Relaxed surfaces of W4Se17In6 (P3)

Miller indices refer to the conventional cell with roughly a = 6.8 Å, c = 17.2 Å. A slab's termination, or an adsorbate's site, needn't be the most stable one. Unless it was free, the lattice is the bulk crystal's, which may come from another functional.

A (0001) slab (6 In, 17 Se and 4 W atoms), relaxed in r2SCAN+rVV10 with the first 6 atoms held:
27
Lattice="6.7639 0 0 -3.382 5.8577 0 0 0 28.3582" pbc="T T F"
Se 2.258 0.005 14.091
Se 5.631 1.953 14.091
Se 2.257 3.9 14.091
In 1.125 1.952 15.473
In -2.254 3.908 15.473
In 1.129 5.856 15.473
Se 0.005 1.953 7.365
Se 3.382 1.953 7.366
Se -1.693 4.877 7.365
Se 1.688 4.885 7.365
W 0 0 9
W 3.376 0.001 9.002
W 1.695 2.933 9.002
W 5.075 2.923 9.002
Se 0.011 1.953 10.635
Se 3.382 1.953 10.645
Se -1.696 4.872 10.635
Se 1.686 4.891 10.635
Se 0 0 17.182
Se 3.382 1.953 17.186
Se 0 3.905 17.183
In 0 0 19.689
In 3.382 1.953 19.689
In 0 3.905 19.689
Se -1.127 1.952 20.999
Se 2.254 3.906 20.999
Se -1.128 5.857 20.999

A (0001) slab (6 In, 17 Se and 4 W atoms), relaxed in r2SCAN+rVV10 with the first 6 atoms held:
27
Lattice="6.7639 0 0 -3.382 5.8577 0 0 0 28.376" pbc="T T F"
In 3.382 1.953 12.948
In 0 0 12.974
In 0 3.905 12.972
Se 2.262 0.01 14.267
Se 5.624 1.954 14.267
Se 2.26 3.894 14.267
Se -1.127 1.953 7.377
Se 2.254 3.906 7.377
Se -1.128 5.857 7.377
In 1.126 1.952 8.745
In -2.254 3.907 8.745
In 1.128 5.857 8.745
Se 3.382 1.953 10.449
Se 0 0 10.47
Se 0 3.905 10.468
Se 0.01 1.953 17.761
Se 3.382 1.953 17.751
Se -1.696 4.873 17.761
Se 1.686 4.89 17.761
W 0 0 19.396
W 3.377 0.001 19.394
W 1.695 2.933 19.394
W 5.074 2.924 19.394
Se 0.004 1.953 21.032
Se 3.382 1.953 21.031
Se -1.693 4.877 21.032
Se 1.688 4.885 21.032
